Relaxed structures from a DFT study of S on C's site at the Si core of the basal 30° Shockley partial in SiC (P63mc)

They can include metastable forms and reference structures, such as a clean host or a free molecule. Learned potentials proposed many of the starting structures, and made any amorphous part.

The defect in the perfect supercell (C447SSi448, charge +2), relaxed in r2SCAN:
896
Lattice="18.6574 -20.1532 -1.5388 18.6574 20.1532 1.5388 0 0 12.3107" pbc="T T T"
Si 17.745 -17.616 0
C 17.768 -15.736 0
Si 15.984 -15.106 0
Si 21.327 -15.103 0
C 15.991 -13.224 0
C 21.323 -13.224 0
Si 14.211 -12.591 0
Si 19.546 -12.588 0
Si 24.88 -12.59 0
C 14.215 -10.7 0
C 19.546 -10.699 0
C 24.877 -10.699 0
Si 10.661 -10.077 0
Si 15.991 -10.073 0
Si 21.323 -10.072 0
Si 26.654 -10.075 0
C 10.662 -8.189 0
C 15.992 -8.187 0
C 21.323 -8.187 0
C 26.653 -8.188 0
Si 7.112 -7.564 -0.001
Si 12.44 -7.557 0
Si 17.769 -7.555 0
Si 23.099 -7.555 0
Si 28.428 -7.559 0
C 7.112 -5.666 -0.001
C 12.44 -5.663 0
C 17.769 -5.662 0
C 23.099 -5.662 0
C 28.429 -5.663 0
Si 5.341 -5.051 -0.003
Si 10.666 -5.04 0
Si 15.993 -5.038 0
Si 21.322 -5.038 0
Si 26.65 -5.039 0
Si 31.977 -5.044 0
C 5.337 -3.155 0.001
C 10.665 -3.151 0
C 15.993 -3.15 0
C 21.322 -3.15 0
C 26.651 -3.151 0
C 31.981 -3.152 0
Si 3.571 -2.538 -0.009
Si 8.893 -2.521 -0.001
Si 14.218 -2.519 0
Si 19.546 -2.519 0
Si 24.873 -2.519 0
Si 30.198 -2.521 0
C 3.587 -0.628 -0.017
C 8.891 -0.625 -0.001
C 14.217 -0.625 0
C 19.546 -0.625 0
C 24.874 -0.625 0
C 30.202 -0.625 0.001
C 35.505 -0.628 -0.016
Si 10.671 0 -0.001
Si 15.995 -0.001 0
Si 21.322 -0.001 0
Si 26.648 -0.001 0
Si 31.969 0.002 -0.001
C 15.102 -15.736 1.54
C 20.434 -15.736 1.539
Si 18.656 -15.102 1.54
C 13.326 -13.225 1.539
C 18.657 -13.223 1.539
C 23.99 -13.222 1.54
Si 16.878 -12.588 1.539
Si 22.214 -12.589 1.54
C 11.55 -10.701 1.539
C 16.88 -10.699 1.539
C 22.211 -10.699 1.539
Si 13.326 -10.075 1.539
Si 18.657 -10.072 1.539
Si 23.989 -10.074 1.539
C 7.998 -8.19 1.539
C 13.327 -8.188 1.539
C 18.657 -8.187 1.539
C 23.988 -8.188 1.539
C 29.318 -8.189 1.539
Si 9.776 -7.56 1.539
Si 15.104 -7.555 1.539
Si 20.434 -7.555 1.539
Si 25.764 -7.557 1.539
C 9.776 -5.664 1.539
C 15.105 -5.662 1.539
C 20.434 -5.662 1.539
C 25.764 -5.663 1.539
C 31.094 -5.664 1.539
Si 8.003 -5.044 1.539
Si 13.329 -5.039 1.539
Si 18.658 -5.037 1.539
Si 23.986 -5.038 1.539
Si 29.314 -5.041 1.539
C 8.001 -3.152 1.539
C 13.329 -3.151 1.539
C 18.658 -3.15 1.539
C 23.987 -3.15 1.539
C 29.316 -3.151 1.539
Si 6.233 -2.525 1.539
Si 11.555 -2.52 1.539
Si 16.882 -2.519 1.539
Si 22.21 -2.519 1.539
Si 27.536 -2.52 1.539
Si 32.859 -2.522 1.539
S 0.89 -0.63 1.539
C 6.231 -0.625 1.539
C 11.553 -0.625 1.539
C 16.881 -0.625 1.539
C 22.21 -0.625 1.539
C 27.538 -0.625 1.539
C 32.868 -0.625 1.539
Si 8.016 0.002 1.539
Si 13.332 -0.001 1.539
Si 18.658 -0.002 1.539
Si 23.985 -0.001 1.539
Si 29.309 0 1.539
Si 34.624 0.012 1.539
Si 2.951 0.101 1.539
C 2.685 1.918 1.539
C 8.002 1.889 1.539
C 13.329 1.887 1.539
C 18.658 1.887 1.539
C 23.987 1.887 1.539
C 29.316 1.888 1.539
C 34.643 1.891 1.539
Si 9.784 2.522 1.539
Si 15.107 2.518 1.539
Si 20.434 2.517 1.539
Si 25.761 2.519 1.539
Si 31.086 2.523 1.539
Si 4.483 2.557 1.539
C 4.45 4.43 1.539
C 9.776 4.415 1.539
C 15.104 4.412 1.539
C 20.434 4.412 1.539
C 25.764 4.413 1.539
C 31.094 4.415 1.539
Si 8.003 5.043 1.539
Si 13.329 5.036 1.539
Si 18.658 5.033 1.539
Si 23.986 5.035 1.539
Si 29.314 5.039 1.539
C 7.997 6.928 1.539
C 13.327 6.925 1.539
C 18.657 6.924 1.539
C 23.988 6.925 1.539
C 29.318 6.926 1.539
Si 11.551 7.557 1.539
Si 16.88 7.551 1.539
Si 22.211 7.551 1.539
Si 27.54 7.557 1.539
C 16.879 9.448 1.539
C 22.212 9.448 1.538
C 11.549 9.451 1.539
C 27.542 9.451 1.539
Si 13.325 10.072 1.539
Si 18.657 10.063 1.538
Si 23.99 10.068 1.538
C 13.325 11.963 1.539
C 18.656 11.958 1.537
C 23.991 11.96 1.537
Si 15.1 12.587 1.539
Si 20.436 12.574 1.536
C 15.102 14.488 1.539
C 20.435 14.477 1.537
Si 18.646 15.056 1.522
C 18.645 16.966 1.52
Si 16.862 17.615 1.532
C 18.647 -18.234 1.554
Si 20.445 -17.616 1.555
Si 17.746 -17.595 3.106
C 17.764 -15.722 3.083
Si 15.982 -15.101 3.08
Si 21.327 -15.105 3.081
C 15.99 -13.221 3.078
C 21.323 -13.224 3.078
Si 14.211 -12.59 3.078
Si 19.546 -12.588 3.078
Si 24.88 -12.59 3.079
C 14.214 -10.699 3.078
C 19.546 -10.699 3.078
C 24.877 -10.699 3.078
Si 10.661 -10.077 3.078
Si 15.991 -10.073 3.078
Si 21.323 -10.072 3.078
Si 26.654 -10.075 3.078
C 10.662 -8.189 3.078
C 15.992 -8.187 3.078
C 21.323 -8.187 3.078
C 26.653 -8.188 3.078
Si 7.112 -7.564 3.078
Si 12.44 -7.557 3.078
Si 17.769 -7.554 3.078
Si 23.099 -7.555 3.078
Si 28.428 -7.559 3.078
C 7.112 -5.666 3.078
C 12.44 -5.663 3.078
C 17.769 -5.662 3.078
C 23.099 -5.662 3.078
C 28.429 -5.663 3.078
Si 5.341 -5.051 3.08
Si 10.666 -5.04 3.078
Si 15.993 -5.038 3.078
Si 21.322 -5.038 3.078
Si 26.65 -5.039 3.078
Si 31.977 -5.044 3.078
C 5.337 -3.155 3.077
C 10.665 -3.151 3.078
C 15.993 -3.15 3.078
C 21.322 -3.15 3.078
C 26.651 -3.151 3.078
C 31.981 -3.152 3.078
Si 3.571 -2.538 3.086
Si 8.893 -2.521 3.078
Si 14.218 -2.519 3.078
Si 19.546 -2.519 3.078
Si 24.873 -2.519 3.078
Si 30.198 -2.521 3.078
C 3.586 -0.628 3.095
C 8.891 -0.625 3.079
C 14.217 -0.625 3.078
C 19.546 -0.625 3.078
C 24.874 -0.625 3.078
C 30.202 -0.625 3.077
C 35.505 -0.628 3.094
Si 5.383 0.005 3.094
Si 10.671 0 3.078
Si 15.995 -0.001 3.078
Si 21.322 -0.001 3.078
Si 26.648 -0.001 3.078
Si 31.969 0.002 3.079
C 5.341 1.892 3.079
C 10.665 1.888 3.078
C 15.993 1.887 3.078
C 21.322 1.887 3.078
C 26.651 1.887 3.078
C 31.98 1.888 3.078
Si 7.126 2.527 3.08
Si 12.444 2.519 3.078
Si 17.77 2.517 3.078
Si 23.098 2.517 3.078
Si 28.424 2.52 3.078
Si 33.746 2.529 3.082
C 7.112 4.417 3.078
C 12.44 4.413 3.078
C 17.769 4.412 3.078
C 23.099 4.412 3.078
C 28.429 4.414 3.078
Si 10.666 5.039 3.078
Si 15.993 5.034 3.078
Si 21.322 5.034 3.078
Si 26.65 5.037 3.078
Si 31.977 5.043 3.078
Si 5.341 5.05 3.082
C 10.662 6.926 3.078
C 15.992 6.924 3.078
C 21.323 6.924 3.078
C 26.653 6.926 3.078
Si 8.887 7.56 3.078
Si 14.215 7.553 3.078
Si 19.546 7.55 3.078
Si 24.876 7.554 3.078
Si 30.204 7.559 3.078
C 14.214 9.449 3.078
C 19.546 9.448 3.078
C 24.877 9.45 3.078
C 8.884 9.453 3.078
Si 10.661 10.075 3.078
Si 15.989 10.066 3.078
Si 21.324 10.064 3.078
Si 26.654 10.073 3.078
C 15.989 11.959 3.078
C 21.325 11.958 3.078
Si 12.435 12.592 3.078
Si 17.764 12.574 3.078
Si 23.108 12.577 3.078
C 17.765 14.477 3.078
C 23.114 14.475 3.078
Si 15.984 15.101 3.078
Si 21.345 15.057 3.078
C 15.99 17.005 3.078
C 21.345 16.966 3.078
Si 19.546 17.325 3.078
Si 37.171 0.101 3.317
C 18.654 -18.261 4.621
Si 20.435 -17.623 4.623
C 15.1 -15.735 4.618
C 20.433 -15.736 4.617
Si 18.658 -15.1 4.621
C 13.325 -13.224 4.617
C 18.657 -13.22 4.618
C 23.989 -13.225 4.617
Si 16.878 -12.587 4.617
Si 22.214 -12.59 4.617
C 11.55 -10.7 4.617
C 16.88 -10.698 4.617
C 22.211 -10.699 4.617
Si 13.326 -10.074 4.617
Si 18.657 -10.072 4.617
Si 23.989 -10.074 4.617
C 7.998 -8.19 4.617
C 13.327 -8.188 4.617
C 18.657 -8.187 4.617
C 23.988 -8.188 4.617
C 29.317 -8.189 4.617
Si 9.776 -7.559 4.617
Si 15.104 -7.555 4.617
Si 20.434 -7.555 4.617
Si 25.764 -7.557 4.617
C 9.776 -5.664 4.617
C 15.105 -5.662 4.617
C 20.434 -5.662 4.617
C 25.764 -5.663 4.617
C 31.093 -5.664 4.617
Si 8.003 -5.043 4.618
Si 13.329 -5.039 4.617
Si 18.658 -5.037 4.617
Si 23.986 -5.038 4.617
Si 29.314 -5.041 4.617
C 8.001 -3.152 4.617
C 13.329 -3.151 4.617
C 18.658 -3.15 4.617
C 23.987 -3.15 4.616
C 29.316 -3.151 4.617
Si 6.231 -2.525 4.621
Si 11.555 -2.52 4.617
Si 16.882 -2.519 4.617
Si 22.21 -2.519 4.617
Si 27.536 -2.52 4.617
Si 32.859 -2.525 4.619
C 0.889 -0.628 4.646
C 6.235 -0.628 4.627
C 11.553 -0.625 4.617
C 16.881 -0.625 4.617
C 22.21 -0.625 4.617
C 27.538 -0.625 4.616
C 32.854 -0.627 4.622
Si 2.677 0.013 4.631
Si 8.016 0.001 4.621
Si 13.332 -0.001 4.617
Si 18.658 -0.002 4.617
Si 23.985 -0.001 4.616
Si 29.309 0 4.617
Si 34.605 0.005 4.645
C 2.668 1.89 4.62
C 8.002 1.888 4.618
C 13.329 1.887 4.617
C 18.658 1.887 4.617
C 23.987 1.887 4.617
C 29.315 1.888 4.617
C 34.641 1.892 4.621
Si 4.455 2.528 4.621
Si 9.783 2.521 4.618
Si 15.107 2.518 4.617
Si 20.434 2.517 4.617
Si 25.761 2.519 4.617
Si 31.085 2.523 4.618
C 4.444 4.417 4.616
C 9.775 4.414 4.617
C 15.104 4.412 4.617
C 20.434 4.412 4.617
C 25.764 4.413 4.617
C 31.093 4.415 4.617
Si 8.003 5.042 4.618
Si 13.329 5.036 4.617
Si 18.658 5.033 4.617
Si 23.986 5.035 4.617
Si 29.313 5.039 4.617
C 7.997 6.928 4.617
C 13.327 6.925 4.617
C 18.657 6.924 4.617
C 23.988 6.925 4.617
C 29.318 6.927 4.617
Si 11.551 7.557 4.617
Si 16.88 7.551 4.617
Si 22.211 7.551 4.617
Si 27.54 7.557 4.617
C 16.88 9.448 4.617
C 22.212 9.448 4.617
C 11.549 9.451 4.617
C 27.542 9.451 4.617
Si 13.325 10.072 4.617
Si 18.657 10.063 4.617
Si 23.99 10.068 4.618
C 13.325 11.963 4.617
C 18.656 11.958 4.618
C 23.991 11.959 4.619
Si 15.1 12.587 4.617
Si 20.436 12.574 4.619
C 15.102 14.488 4.617
C 20.435 14.477 4.619
Si 18.646 15.057 4.633
C 18.645 16.966 4.635
Si 16.862 17.615 4.623
Si 17.758 -17.62 6.156
C 17.766 -15.733 6.156
Si 15.986 -15.105 6.156
Si 21.326 -15.107 6.155
C 15.991 -13.223 6.156
C 21.323 -13.224 6.155
Si 14.211 -12.59 6.156
Si 19.547 -12.586 6.155
Si 24.879 -12.592 6.155
C 14.215 -10.699 6.155
C 19.546 -10.697 6.155
C 24.876 -10.7 6.155
Si 10.661 -10.077 6.156
Si 15.991 -10.072 6.155
Si 21.323 -10.072 6.155
Si 26.654 -10.076 6.155
C 10.662 -8.189 6.156
C 15.992 -8.187 6.155
C 21.323 -8.187 6.155
C 26.652 -8.188 6.155
Si 7.111 -7.562 6.156
Si 12.44 -7.557 6.156
Si 17.769 -7.554 6.155
Si 23.099 -7.555 6.155
Si 28.428 -7.559 6.155
C 7.109 -5.664 6.155
C 12.44 -5.663 6.156
C 17.77 -5.662 6.155
C 23.099 -5.662 6.155
C 28.428 -5.664 6.155
Si 5.336 -5.045 6.157
Si 10.666 -5.04 6.156
Si 15.994 -5.038 6.155
Si 21.322 -5.037 6.155
Si 26.65 -5.039 6.155
Si 31.976 -5.045 6.156
C 5.333 -3.152 6.155
C 10.664 -3.151 6.156
C 15.993 -3.15 6.155
C 21.322 -3.15 6.155
C 26.651 -3.151 6.155
C 31.98 -3.153 6.157
Si 3.562 -2.523 6.16
Si 8.893 -2.521 6.157
Si 14.219 -2.519 6.155
Si 19.546 -2.519 6.155
Si 24.873 -2.519 6.155
Si 30.198 -2.521 6.156
C 3.557 -0.625 6.155
C 8.892 -0.626 6.158
C 14.218 -0.625 6.155
C 19.546 -0.625 6.155
C 24.874 -0.625 6.155
C 30.198 -0.626 6.157
C 35.531 -0.625 6.16
Si 5.342 0.002 6.159
Si 10.671 -0.001 6.157
Si 15.995 -0.001 6.155
Si 21.322 -0.002 6.155
Si 26.647 -0.001 6.155
Si 31.964 0.001 6.161
Si 37.302 0.006 6.191
C 5.334 1.888 6.156
C 10.665 1.888 6.156
C 15.993 1.887 6.155
C 21.322 1.887 6.155
C 26.651 1.887 6.155
C 31.977 1.889 6.157
Si 7.117 2.523 6.157
Si 12.444 2.519 6.156
Si 17.77 2.517 6.155
Si 23.098 2.517 6.155
Si 28.423 2.52 6.155
Si 33.745 2.529 6.161
C 7.109 4.415 6.155
C 12.44 4.413 6.156
C 17.769 4.412 6.155
C 23.099 4.412 6.155
C 28.428 4.414 6.155
Si 5.336 5.044 6.157
Si 10.666 5.039 6.156
Si 15.993 5.034 6.156
Si 21.322 5.034 6.155
Si 26.65 5.037 6.155
Si 31.976 5.044 6.156
C 10.662 6.926 6.156
C 15.992 6.924 6.156
C 21.323 6.924 6.156
C 26.653 6.926 6.156
Si 8.887 7.559 6.156
Si 14.215 7.553 6.156
Si 19.546 7.551 6.156
Si 24.876 7.554 6.156
Si 30.204 7.56 6.156
C 14.214 9.449 6.156
C 19.546 9.448 6.156
C 24.877 9.45 6.156
C 8.884 9.453 6.156
Si 10.661 10.075 6.156
Si 15.99 10.067 6.156
Si 21.324 10.066 6.157
Si 26.654 10.073 6.156
C 15.988 11.959 6.156
C 21.324 11.959 6.157
Si 12.435 12.592 6.156
Si 17.764 12.575 6.161
Si 23.102 12.587 6.156
C 17.761 14.474 6.166
C 23.101 14.488 6.155
Si 15.982 15.101 6.159
Si 21.327 15.101 6.159
C 15.988 16.998 6.159
C 21.323 17.005 6.155
Si 19.547 17.615 6.169
C 18.654 -18.261 7.691
Si 20.435 -17.623 7.688
C 15.1 -15.735 7.694
C 20.433 -15.736 7.694
Si 18.658 -15.1 7.69
C 13.325 -13.225 7.694
C 18.657 -13.22 7.693
C 23.989 -13.225 7.694
Si 16.878 -12.587 7.694
Si 22.214 -12.59 7.694
C 11.55 -10.7 7.694
C 16.88 -10.698 7.694
C 22.211 -10.699 7.694
Si 13.326 -10.074 7.694
Si 18.657 -10.072 7.694
Si 23.989 -10.074 7.694
C 7.997 -8.189 7.694
C 13.327 -8.188 7.694
C 18.657 -8.187 7.694
C 23.988 -8.188 7.694
C 29.317 -8.189 7.694
Si 9.775 -7.559 7.694
Si 15.104 -7.555 7.694
Si 20.434 -7.555 7.694
Si 25.764 -7.557 7.694
C 9.774 -5.663 7.694
C 15.105 -5.662 7.694
C 20.434 -5.662 7.694
C 25.764 -5.663 7.694
C 31.092 -5.665 7.694
Si 8.001 -5.042 7.694
Si 13.329 -5.039 7.694
Si 18.658 -5.037 7.694
Si 23.986 -5.038 7.694
Si 29.313 -5.041 7.694
C 7.998 -3.151 7.694
C 13.329 -3.151 7.694
C 18.658 -3.15 7.694
C 23.987 -3.15 7.694
C 29.315 -3.152 7.694
Si 6.227 -2.522 7.694
Si 11.556 -2.52 7.694
Si 16.882 -2.519 7.694
Si 22.21 -2.519 7.694
Si 27.535 -2.52 7.694
Si 32.862 -2.523 7.694
C 0.893 -0.63 7.694
C 6.223 -0.626 7.694
C 11.555 -0.625 7.694
C 16.882 -0.625 7.694
C 22.21 -0.625 7.694
C 27.536 -0.625 7.694
C 32.864 -0.625 7.694
Si 2.672 0.004 7.694
Si 8.006 0 7.694
Si 13.333 -0.001 7.694
Si 18.658 -0.002 7.694
Si 23.985 -0.001 7.694
Si 29.306 0 7.694
Si 34.631 0.004 7.694
C 2.666 1.889 7.694
C 7.999 1.888 7.694
C 13.329 1.887 7.694
C 18.658 1.887 7.694
C 23.987 1.887 7.694
C 29.313 1.888 7.695
C 34.644 1.891 7.694
Si 4.449 2.525 7.694
Si 9.78 2.52 7.694
Si 15.107 2.518 7.694
Si 20.434 2.517 7.694
Si 25.761 2.518 7.694
Si 31.084 2.523 7.694
C 4.443 4.415 7.694
C 9.774 4.414 7.694
C 15.105 4.413 7.694
C 20.434 4.412 7.694
C 25.764 4.413 7.694
C 31.092 4.416 7.694
Si 8.001 5.041 7.694
Si 13.329 5.036 7.694
Si 18.658 5.034 7.694
Si 23.986 5.035 7.694
Si 29.313 5.04 7.694
C 7.997 6.927 7.694
C 13.327 6.925 7.694
C 18.657 6.924 7.694
C 23.988 6.925 7.694
C 29.317 6.927 7.694
Si 11.551 7.557 7.694
Si 16.881 7.552 7.694
Si 22.211 7.552 7.695
Si 27.54 7.557 7.694
C 16.88 9.449 7.694
C 22.212 9.449 7.695
C 11.549 9.451 7.694
C 27.542 9.452 7.694
Si 13.325 10.072 7.695
Si 18.658 10.065 7.695
Si 23.989 10.071 7.695
C 13.324 11.962 7.694
C 18.658 11.958 7.696
C 23.989 11.963 7.695
Si 15.099 12.587 7.695
Si 20.435 12.585 7.695
C 15.099 14.486 7.696
C 20.433 14.488 7.694
Si 18.655 15.1 7.699
C 18.653 16.997 7.696
Si 16.872 17.627 7.698
Si 17.746 -17.595 9.205
C 17.764 -15.722 9.228
Si 15.982 -15.101 9.231
Si 21.327 -15.105 9.23
C 15.99 -13.221 9.233
C 21.323 -13.224 9.233
Si 14.211 -12.59 9.233
Si 19.546 -12.588 9.233
Si 24.88 -12.59 9.232
C 14.215 -10.699 9.233
C 19.546 -10.698 9.233
C 24.877 -10.699 9.233
Si 10.662 -10.077 9.233
Si 15.991 -10.073 9.233
Si 21.323 -10.072 9.233
Si 26.654 -10.075 9.233
C 10.662 -8.189 9.233
C 15.992 -8.187 9.233
C 21.323 -8.187 9.233
C 26.653 -8.188 9.233
Si 7.111 -7.562 9.233
Si 12.44 -7.557 9.233
Si 17.769 -7.554 9.233
Si 23.099 -7.555 9.233
Si 28.428 -7.558 9.233
C 7.109 -5.664 9.233
C 12.44 -5.663 9.233
C 17.77 -5.662 9.233
C 23.099 -5.662 9.233
C 28.429 -5.664 9.233
Si 5.336 -5.045 9.232
Si 10.666 -5.04 9.233
Si 15.994 -5.038 9.233
Si 21.322 -5.038 9.233
Si 26.65 -5.039 9.233
Si 31.976 -5.045 9.232
C 5.332 -3.152 9.233
C 10.665 -3.151 9.233
C 15.993 -3.15 9.233
C 21.322 -3.15 9.233
C 26.651 -3.151 9.233
C 31.98 -3.153 9.232
Si 3.562 -2.523 9.229
Si 8.893 -2.521 9.232
Si 14.219 -2.519 9.233
Si 19.546 -2.519 9.233
Si 24.873 -2.519 9.233
Si 30.198 -2.521 9.233
C 3.557 -0.625 9.233
C 8.892 -0.626 9.23
C 14.218 -0.625 9.233
C 19.546 -0.625 9.233
C 24.874 -0.625 9.233
C 30.198 -0.626 9.232
C 35.531 -0.625 9.229
Si 5.342 0.002 9.229
Si 10.671 -0.001 9.232
Si 15.995 -0.001 9.233
Si 21.322 -0.002 9.233
Si 26.647 -0.001 9.233
Si 31.964 0.001 9.228
Si 37.302 0.006 9.197
C 5.334 1.888 9.232
C 10.665 1.888 9.232
C 15.993 1.887 9.233
C 21.322 1.887 9.233
C 26.651 1.887 9.233
C 31.977 1.889 9.232
Si 7.117 2.523 9.232
Si 12.444 2.519 9.233
Si 17.77 2.517 9.233
Si 23.098 2.517 9.233
Si 28.423 2.52 9.233
Si 33.745 2.529 9.228
C 7.109 4.415 9.233
C 12.44 4.413 9.233
C 17.769 4.412 9.233
C 23.099 4.412 9.233
C 28.428 4.414 9.233
Si 5.336 5.044 9.232
Si 10.666 5.039 9.233
Si 15.993 5.035 9.233
Si 21.322 5.034 9.233
Si 26.65 5.037 9.233
Si 31.976 5.044 9.233
C 10.662 6.926 9.233
C 15.992 6.924 9.233
C 21.323 6.924 9.233
C 26.653 6.926 9.233
Si 8.887 7.559 9.233
Si 14.216 7.554 9.233
Si 19.546 7.551 9.233
Si 24.876 7.554 9.233
Si 30.204 7.56 9.233
C 19.547 9.448 9.233
C 8.884 9.452 9.233
C 14.214 9.45 9.233
C 24.877 9.451 9.233
Si 10.661 10.075 9.233
Si 15.991 10.069 9.233
Si 21.324 10.068 9.233
Si 26.654 10.073 9.233
C 15.99 11.961 9.233
C 21.323 11.962 9.233
Si 12.434 12.591 9.233
Si 17.766 12.584 9.233
Si 23.102 12.589 9.233
C 17.766 14.485 9.233
C 23.1 14.489 9.233
Si 15.986 15.105 9.233
Si 21.326 15.106 9.233
C 15.987 16.999 9.233
C 21.323 17.001 9.233
Si 19.547 17.623 9.233
C 0.889 -0.628 10.742
Si 34.605 0.005 10.743
C 18.647 -18.235 10.757
Si 20.445 -17.616 10.755
C 15.102 -15.736 10.772
C 20.434 -15.737 10.772
Si 18.656 -15.103 10.771
C 13.326 -13.225 10.772
C 18.657 -13.223 10.772
C 23.99 -13.222 10.771
Si 16.878 -12.588 10.772
Si 22.214 -12.589 10.771
C 11.55 -10.701 10.772
C 16.88 -10.699 10.772
C 22.211 -10.699 10.772
Si 13.326 -10.075 10.772
Si 18.657 -10.072 10.772
Si 23.989 -10.074 10.772
C 7.998 -8.19 10.771
C 13.327 -8.188 10.772
C 18.657 -8.187 10.772
C 23.988 -8.188 10.772
C 29.317 -8.189 10.772
Si 9.776 -7.559 10.772
Si 15.104 -7.555 10.772
Si 20.434 -7.555 10.772
Si 25.764 -7.557 10.772
C 9.776 -5.664 10.772
C 15.105 -5.662 10.772
C 20.434 -5.662 10.772
C 25.764 -5.663 10.772
C 31.093 -5.664 10.772
Si 8.003 -5.043 10.771
Si 13.329 -5.039 10.772
Si 18.658 -5.037 10.772
Si 23.986 -5.038 10.772
Si 29.314 -5.041 10.772
C 8.001 -3.152 10.772
C 13.329 -3.151 10.772
C 18.658 -3.15 10.772
C 23.987 -3.15 10.772
C 29.316 -3.151 10.772
Si 6.231 -2.525 10.768
Si 11.555 -2.52 10.772
Si 16.882 -2.519 10.772
Si 22.21 -2.519 10.772
Si 27.536 -2.52 10.772
Si 32.859 -2.525 10.769
C 6.235 -0.628 10.762
C 11.553 -0.625 10.771
C 16.881 -0.625 10.772
C 22.21 -0.625 10.772
C 27.538 -0.625 10.772
C 32.854 -0.627 10.767
Si 2.677 0.013 10.758
Si 8.016 0.001 10.767
Si 13.332 -0.001 10.772
Si 18.658 -0.002 10.772
Si 23.985 -0.001 10.772
Si 29.309 0 10.772
C 2.668 1.89 10.769
C 8.002 1.888 10.77
C 13.329 1.887 10.772
C 18.658 1.887 10.772
C 23.987 1.887 10.772
C 29.315 1.888 10.772
C 34.642 1.892 10.768
Si 4.455 2.528 10.768
Si 9.783 2.521 10.771
Si 15.107 2.518 10.772
Si 20.434 2.517 10.772
Si 25.761 2.519 10.772
Si 31.085 2.523 10.771
C 4.444 4.417 10.772
C 9.775 4.414 10.772
C 15.104 4.413 10.772
C 20.434 4.412 10.772
C 25.764 4.413 10.772
C 31.093 4.415 10.772
Si 8.003 5.042 10.77
Si 13.329 5.036 10.772
Si 18.658 5.034 10.772
Si 23.986 5.035 10.772
Si 29.313 5.039 10.772
C 7.997 6.928 10.771
C 13.327 6.925 10.772
C 18.657 6.924 10.772
C 23.988 6.925 10.772
C 29.318 6.927 10.772
Si 11.551 7.557 10.772
Si 16.881 7.552 10.772
Si 22.211 7.552 10.771
Si 27.54 7.557 10.772
C 16.88 9.449 10.772
C 22.212 9.449 10.771
C 11.549 9.451 10.772
C 27.542 9.451 10.772
Si 13.325 10.072 10.772
Si 18.658 10.065 10.771
Si 23.989 10.071 10.772
C 13.324 11.962 10.772
C 18.658 11.958 10.77
C 23.989 11.963 10.772
Si 15.099 12.587 10.771
Si 20.435 12.585 10.771
C 15.099 14.486 10.771
C 20.433 14.488 10.772
Si 18.655 15.1 10.767
C 18.653 16.997 10.77
Si 16.872 17.627 10.768
Si 37.171 0.101 12.071
Si 5.383 0.005 12.294
C 5.341 1.892 12.309
C 10.665 1.888 12.31
C 15.993 1.887 12.311
C 21.322 1.887 12.311
C 26.651 1.887 12.311
C 31.98 1.888 12.31
Si 7.126 2.527 12.308
Si 12.444 2.519 12.311
Si 17.77 2.517 12.311
Si 23.098 2.517 12.311
Si 28.424 2.52 12.311
Si 33.746 2.529 12.307
C 7.112 4.417 12.31
C 12.44 4.413 12.311
C 17.769 4.412 12.311
C 23.099 4.412 12.311
C 28.429 4.414 12.311
Si 10.666 5.039 12.31
Si 15.993 5.034 12.311
Si 21.322 5.034 12.311
Si 26.65 5.037 12.311
Si 31.977 5.043 12.311
Si 5.341 5.05 12.306
C 10.662 6.926 12.311
C 15.992 6.924 12.311
C 21.323 6.924 12.31
C 26.653 6.925 12.311
Si 8.887 7.56 12.31
Si 14.215 7.553 12.311
Si 19.546 7.551 12.31
Si 24.876 7.554 12.31
Si 30.204 7.559 12.311
C 14.214 9.449 12.311
C 19.546 9.448 12.31
C 24.877 9.45 12.31
C 8.884 9.453 12.311
Si 10.661 10.075 12.311
Si 15.99 10.067 12.31
Si 21.324 10.066 12.309
Si 26.655 10.073 12.31
C 15.988 11.959 12.31
C 21.324 11.959 12.309
Si 12.435 12.592 12.311
Si 17.764 12.575 12.306
Si 23.102 12.587 12.31
C 17.761 14.474 12.3
C 23.101 14.488 12.311
Si 15.982 15.101 12.307
Si 21.327 15.101 12.308
C 15.988 16.998 12.307
C 21.323 17.005 12.311
Si 19.547 17.615 12.297
